Relaxed structures from a DFT study of SiH4 adsorbed on TiN(111), with a full layer of O in the places of the next N, and H on one O in three

They can include metastable forms and reference structures, such as a clean host or a free molecule. Learned potentials proposed many of the starting structures, and made any amorphous part.

A slab (H8N36O24SiTi48), relaxed in r2SCAN+rVV10 with the first 48 atoms held:
117
Lattice="10.3475 0 0 -5.1737 8.9612 0 0 0 27" pbc="T T F"
O 1.725 0 5
O 6.898 0 5
O -0.862 1.494 5
O 4.311 1.494 5
O 1.725 2.987 5
O 6.898 2.987 5
O -0.862 4.481 5
O 4.311 4.481 5
O -3.449 5.974 5
O 1.725 5.974 5
O -0.862 7.468 5
O 4.311 7.468 5
Ti 3.449 0 5.95
Ti 8.623 0 5.95
Ti 0.862 1.494 5.95
Ti 6.036 1.494 5.95
Ti -1.725 2.987 5.95
Ti 3.449 2.987 5.95
Ti 0.862 4.481 5.95
Ti 6.036 4.481 5.95
Ti -1.725 5.974 5.95
Ti 3.449 5.974 5.95
Ti -4.311 7.468 5.95
Ti 0.862 7.468 5.95
N 0 0 7.17
N 5.174 0 7.17
N 2.587 1.494 7.17
N 7.761 1.494 7.17
N 0 2.987 7.17
N 5.174 2.987 7.17
N -2.587 4.481 7.17
N 2.587 4.481 7.17
N 0 5.974 7.17
N 5.174 5.974 7.17
N -2.587 7.468 7.17
N 2.587 7.468 7.17
Ti 1.725 0 8.389
Ti 6.898 0 8.389
Ti -0.862 1.494 8.389
Ti 4.311 1.494 8.389
Ti 1.725 2.987 8.389
Ti 6.898 2.987 8.389
Ti -0.862 4.481 8.389
Ti 4.311 4.481 8.389
Ti -3.449 5.974 8.389
Ti 1.725 5.974 8.389
Ti -0.862 7.468 8.389
Ti 4.311 7.468 8.389
N 0.86 1.498 9.616
N 6.034 1.498 9.616
N -1.72 2.988 9.616
N 3.453 2.988 9.616
N 0.86 4.477 9.614
N 6.034 4.477 9.614
N -1.726 5.978 9.616
N 3.447 5.978 9.616
N -4.307 7.468 9.616
N 0.867 7.468 9.616
N -1.727 8.958 9.613
N 3.447 8.958 9.614
Ti 0 -0.001 10.839
Ti 5.173 -0.001 10.837
Ti 2.586 1.493 10.838
Ti 7.76 1.493 10.838
Ti -2.587 4.48 10.839
Ti 2.586 4.479 10.839
Ti -0.001 5.974 10.838
Ti 5.173 5.974 10.838
Ti 0.001 2.989 10.857
Ti 5.175 2.989 10.857
Ti -2.586 7.47 10.857
Ti 2.588 7.47 10.857
N -0.858 1.502 12.069
N 4.316 1.502 12.067
N 1.712 2.987 12.07
N 6.886 2.988 12.069
N -0.856 4.47 12.07
N 4.318 4.47 12.07
N -3.445 5.983 12.069
N 1.73 5.981 12.068
N -0.875 7.467 12.068
N 4.299 7.468 12.07
N -3.444 8.95 12.069
N 1.732 8.951 12.068
Ti 6.077 1.427 13.246
Ti 0.783 7.467 13.245
Ti 3.487 0.07 13.252
Ti 8.664 0.071 13.259
Ti 0.905 1.424 13.251
Ti 3.368 2.988 13.252
Ti 8.541 2.986 13.252
Ti 0.902 4.553 13.259
Ti 6.077 4.552 13.26
Ti -1.684 5.905 13.252
Ti 3.49 5.904 13.252
Ti 5.955 7.468 13.252
O 2.588 1.489 14.273
O 7.757 1.489 14.273
O 2.584 4.478 14.271
O 7.759 4.478 14.271
O -0.001 5.974 14.273
O 5.172 5.971 14.271
O -0.002 8.959 14.275
O 5.172 8.959 14.271
O -0.002 2.984 14.384
O 5.172 2.984 14.38
O -2.589 7.465 14.38
O 2.585 7.464 14.38
H -0.005 2.978 15.347
H 5.171 2.953 15.343
H -2.571 7.475 15.343
H 2.558 7.47 15.343
H 5.08 1.404 16.765
H -1.185 8.184 16.763
H 1.25 8.329 16.765
Si -0.009 8.959 17.218
H -0.012 8.958 18.704

A slab (H8N36O24SiTi48), relaxed in r2SCAN+rVV10 with the first 48 atoms held:
117
Lattice="10.3475 0 0 -5.1737 8.9612 0 0 0 27" pbc="T T F"
O 1.725 0 5
O 6.898 0 5
O -0.862 1.494 5
O 4.311 1.494 5
O 1.725 2.987 5
O 6.898 2.987 5
O -0.862 4.481 5
O 4.311 4.481 5
O -3.449 5.974 5
O 1.725 5.974 5
O -0.862 7.468 5
O 4.311 7.468 5
Ti 3.449 0 5.95
Ti 8.623 0 5.95
Ti 0.862 1.494 5.95
Ti 6.036 1.494 5.95
Ti -1.725 2.987 5.95
Ti 3.449 2.987 5.95
Ti 0.862 4.481 5.95
Ti 6.036 4.481 5.95
Ti -1.725 5.974 5.95
Ti 3.449 5.974 5.95
Ti -4.311 7.468 5.95
Ti 0.862 7.468 5.95
N 0 0 7.17
N 5.174 0 7.17
N 2.587 1.494 7.17
N 7.761 1.494 7.17
N 0 2.987 7.17
N 5.174 2.987 7.17
N -2.587 4.481 7.17
N 2.587 4.481 7.17
N 0 5.974 7.17
N 5.174 5.974 7.17
N -2.587 7.468 7.17
N 2.587 7.468 7.17
Ti 1.725 0 8.389
Ti 6.898 0 8.389
Ti -0.862 1.494 8.389
Ti 4.311 1.494 8.389
Ti 1.725 2.987 8.389
Ti 6.898 2.987 8.389
Ti -0.862 4.481 8.389
Ti 4.311 4.481 8.389
Ti -3.449 5.974 8.389
Ti 1.725 5.974 8.389
Ti -0.862 7.468 8.389
Ti 4.311 7.468 8.389
N 0.861 1.498 9.616
N 6.034 1.497 9.616
N -1.72 2.988 9.616
N 3.453 2.987 9.616
N 0.86 4.477 9.614
N 6.034 4.477 9.613
N -1.726 5.978 9.616
N 3.447 5.978 9.616
N -4.307 7.468 9.616
N 0.866 7.468 9.616
N -1.726 8.958 9.614
N 3.447 8.958 9.614
Ti 5.173 -0.001 10.838
Ti 2.586 1.493 10.839
Ti 7.76 1.493 10.839
Ti 2.587 4.48 10.838
Ti 7.76 4.479 10.838
Ti -0.001 5.973 10.839
Ti 5.173 5.973 10.837
Ti -5.174 8.96 10.838
Ti 0.001 2.989 10.857
Ti 5.175 2.99 10.857
Ti -2.586 7.47 10.857
Ti 2.588 7.47 10.857
N -0.857 1.502 12.069
N 4.316 1.502 12.069
N 1.712 2.987 12.07
N 6.886 2.986 12.069
N -0.856 4.469 12.07
N 4.317 4.469 12.068
N -3.444 5.982 12.067
N 1.728 5.982 12.068
N -0.875 7.468 12.071
N 4.299 7.469 12.068
N -3.442 8.951 12.069
N 1.731 8.95 12.071
Ti 3.488 5.906 13.245
Ti 5.957 7.47 13.246
Ti 3.49 0.071 13.26
Ti 8.664 0.071 13.259
Ti 0.902 1.423 13.252
Ti 6.077 1.424 13.253
Ti 3.368 2.987 13.252
Ti 8.541 2.989 13.251
Ti 6.077 4.548 13.251
Ti 0.905 4.552 13.258
Ti -1.684 5.904 13.252
Ti 0.782 7.468 13.252
O 2.585 1.491 14.272
O 7.76 1.491 14.272
O 2.587 4.479 14.273
O 7.757 4.48 14.273
O -0.001 5.97 14.271
O 5.173 5.971 14.274
O -0.002 8.959 14.271
O 5.172 8.956 14.273
O -0.002 2.984 14.384
O 5.172 2.985 14.38
O -2.59 7.464 14.381
O 2.586 7.464 14.381
H -0.005 2.98 15.347
H 5.175 3.005 15.344
H -2.619 7.45 15.344
H 2.602 7.441 15.344
H 5.525 4.605 16.75
H 3.815 6.348 16.749
H 6.178 6.955 16.749
Si 5.172 5.969 17.203
H 5.171 5.969 18.689

A slab (H8N36O24SiTi48), relaxed in rev-vdW-DF2 with the first 48 atoms held:
117
Lattice="10.362 0 0 -5.181 8.9737 0 0 0 27.0378" pbc="T T F"
O 1.727 0 5.007
O 6.908 0 5.007
O -0.863 1.496 5.007
O 4.317 1.496 5.007
O 1.727 2.991 5.007
O 6.908 2.991 5.007
O -0.863 4.487 5.007
O 4.317 4.487 5.007
O -3.454 5.982 5.007
O 1.727 5.982 5.007
O -0.863 7.479 5.007
O 4.317 7.479 5.007
Ti 3.454 0 5.958
Ti 8.635 0 5.958
Ti 0.863 1.496 5.958
Ti 6.045 1.496 5.958
Ti -1.727 2.991 5.958
Ti 3.454 2.991 5.958
Ti 0.863 4.487 5.958
Ti 6.045 4.487 5.958
Ti -1.727 5.982 5.958
Ti 3.454 5.982 5.958
Ti -4.317 7.479 5.958
Ti 0.863 7.479 5.958
N 0 0 7.18
N 5.181 0 7.18
N 2.591 1.496 7.18
N 7.772 1.496 7.18
N 0 2.991 7.18
N 5.181 2.991 7.18
N -2.591 4.487 7.18
N 2.591 4.487 7.18
N 0 5.982 7.18
N 5.181 5.982 7.18
N -2.591 7.479 7.18
N 2.591 7.479 7.18
Ti 1.727 0 8.401
Ti 6.908 0 8.401
Ti -0.863 1.496 8.401
Ti 4.317 1.496 8.401
Ti 1.727 2.991 8.401
Ti 6.908 2.991 8.401
Ti -0.863 4.487 8.401
Ti 4.317 4.487 8.401
Ti -3.454 5.982 8.401
Ti 1.727 5.982 8.401
Ti -0.863 7.479 8.401
Ti 4.317 7.479 8.401
N 0.862 1.5 9.629
N 6.043 1.5 9.629
N -1.723 2.992 9.629
N 3.458 2.992 9.629
N 0.861 4.484 9.627
N 6.043 4.483 9.626
N -1.728 5.987 9.629
N 3.452 5.987 9.629
N -4.313 7.479 9.628
N 0.867 7.479 9.629
N -1.729 8.971 9.627
N 3.452 8.971 9.627
Ti 0 0 10.852
Ti 5.181 0 10.853
Ti 2.59 1.496 10.853
Ti 7.771 1.496 10.854
Ti 0.001 2.994 10.872
Ti 5.182 2.993 10.872
Ti -2.59 4.487 10.852
Ti 2.591 4.487 10.852
Ti -0.001 5.982 10.853
Ti 5.18 5.983 10.851
Ti -2.589 7.481 10.871
Ti 2.592 7.48 10.871
N -0.858 1.504 12.083
N 4.322 1.504 12.084
N 1.714 2.992 12.085
N 6.896 2.991 12.083
N -0.857 4.476 12.085
N 4.323 4.476 12.081
N -3.448 5.991 12.08
N 1.73 5.991 12.082
N -0.876 7.479 12.085
N 4.305 7.48 12.081
N -3.447 8.964 12.083
N 1.733 8.963 12.085
Ti 3.495 0.071 13.277
Ti 8.676 0.071 13.275
Ti 0.903 1.425 13.268
Ti 6.085 1.427 13.27
Ti 3.374 2.992 13.269
Ti 8.554 2.993 13.268
Ti 0.906 4.558 13.275
Ti 6.085 4.556 13.267
Ti -1.687 5.914 13.269
Ti 3.493 5.915 13.261
Ti 0.783 7.479 13.27
Ti 5.966 7.48 13.261
O 2.588 1.494 14.298
O 7.771 1.494 14.298
O 2.592 4.486 14.298
O 7.767 4.486 14.298
O -0.001 5.979 14.298
O 5.18 5.981 14.299
O -0.002 8.972 14.298
O 5.179 8.968 14.298
O -0.002 2.989 14.409
O 5.18 2.991 14.405
O -2.594 7.475 14.405
O 2.59 7.475 14.404
H -0.004 2.984 15.382
H 5.183 3.017 15.379
H 2.613 7.449 15.378
H -2.627 7.46 15.378
H 5.324 4.592 16.843
H 3.883 6.576 16.836
H 6.321 6.832 16.837
Si 5.176 6.001 17.299
H 5.174 6.007 18.792

A slab (H8N36O24SiTi48), relaxed in vdW-DF2 with the first 48 atoms held:
117
Lattice="10.6041 0 0 -5.3021 9.1834 0 0 0 27.6696" pbc="T T F"
O 1.768 0 5.124
O 7.069 0 5.124
O -0.883 1.531 5.124
O 4.418 1.531 5.124
O 1.768 3.061 5.124
O 7.069 3.061 5.124
O -0.883 4.592 5.124
O 4.418 4.592 5.124
O -3.535 6.122 5.124
O 1.768 6.122 5.124
O -0.883 7.653 5.124
O 4.418 7.653 5.124
Ti 3.534 0 6.098
Ti 8.837 0 6.098
Ti 0.883 1.531 6.098
Ti 6.186 1.531 6.098
Ti -1.768 3.061 6.098
Ti 3.534 3.061 6.098
Ti 0.883 4.592 6.098
Ti 6.186 4.592 6.098
Ti -1.768 6.122 6.098
Ti 3.534 6.122 6.098
Ti -4.418 7.653 6.098
Ti 0.883 7.653 6.098
N 0 0 7.348
N 5.302 0 7.348
N 2.651 1.531 7.348
N 7.953 1.531 7.348
N 0 3.061 7.348
N 5.302 3.061 7.348
N -2.651 4.592 7.348
N 2.651 4.592 7.348
N 0 6.122 7.348
N 5.302 6.122 7.348
N -2.651 7.653 7.348
N 2.651 7.653 7.348
Ti 1.768 0 8.597
Ti 7.069 0 8.597
Ti -0.883 1.531 8.597
Ti 4.418 1.531 8.597
Ti 1.768 3.061 8.597
Ti 7.069 3.061 8.597
Ti -0.883 4.592 8.597
Ti 4.418 4.592 8.597
Ti -3.535 6.122 8.597
Ti 1.768 6.122 8.597
Ti -0.883 7.653 8.597
Ti 4.418 7.653 8.597
N 6.183 4.587 9.85
N 0.882 1.536 9.853
N 6.184 1.535 9.853
N -1.762 3.062 9.853
N 3.54 3.062 9.852
N 0.881 4.588 9.851
N -1.769 6.127 9.852
N 3.532 6.127 9.852
N -4.413 7.654 9.852
N 0.888 7.654 9.853
N -1.769 9.18 9.851
N 3.532 9.18 9.851
Ti 0 -0.001 11.097
Ti 5.302 -0.001 11.099
Ti 2.65 1.53 11.099
Ti 7.952 1.53 11.099
Ti 0.002 3.064 11.132
Ti 5.304 3.064 11.131
Ti -2.651 4.591 11.097
Ti 2.651 4.591 11.097
Ti -0.001 6.122 11.099
Ti 5.301 6.122 11.094
Ti -2.649 7.656 11.131
Ti 2.652 7.656 11.131
N -0.879 1.538 12.366
N 4.422 1.537 12.367
N 1.756 3.062 12.367
N 7.059 3.06 12.365
N -0.878 4.583 12.367
N 4.423 4.582 12.362
N -3.53 6.129 12.361
N 1.77 6.129 12.364
N -0.894 7.654 12.368
N 4.407 7.654 12.363
N -3.528 9.175 12.365
N 1.773 9.174 12.368
Ti 3.582 0.082 13.591
Ti 8.884 0.083 13.59
Ti 0.93 1.45 13.581
Ti 6.233 1.452 13.584
Ti 3.442 3.062 13.582
Ti 8.743 3.065 13.581
Ti 0.934 4.674 13.588
Ti 6.233 4.672 13.578
Ti -1.72 6.043 13.582
Ti 3.58 6.044 13.571
Ti 0.792 7.655 13.584
Ti 6.095 7.655 13.571
O 2.649 1.529 14.608
O 7.953 1.529 14.608
O 2.652 4.592 14.608
O 7.948 4.592 14.607
O -0.001 6.119 14.608
O 5.301 6.12 14.604
O -0.002 9.182 14.608
O 5.3 9.178 14.608
O -0.001 3.059 14.723
O 5.301 3.063 14.721
O -2.656 7.649 14.721
O 2.653 7.649 14.721
H -0.004 3.054 15.693
H 5.302 3.088 15.692
H -2.686 7.633 15.692
H 2.675 7.626 15.692
H 5.326 4.716 17.23
H 4.068 6.797 17.229
H 6.499 6.846 17.231
Si 5.297 6.12 17.696
H 5.296 6.12 19.178
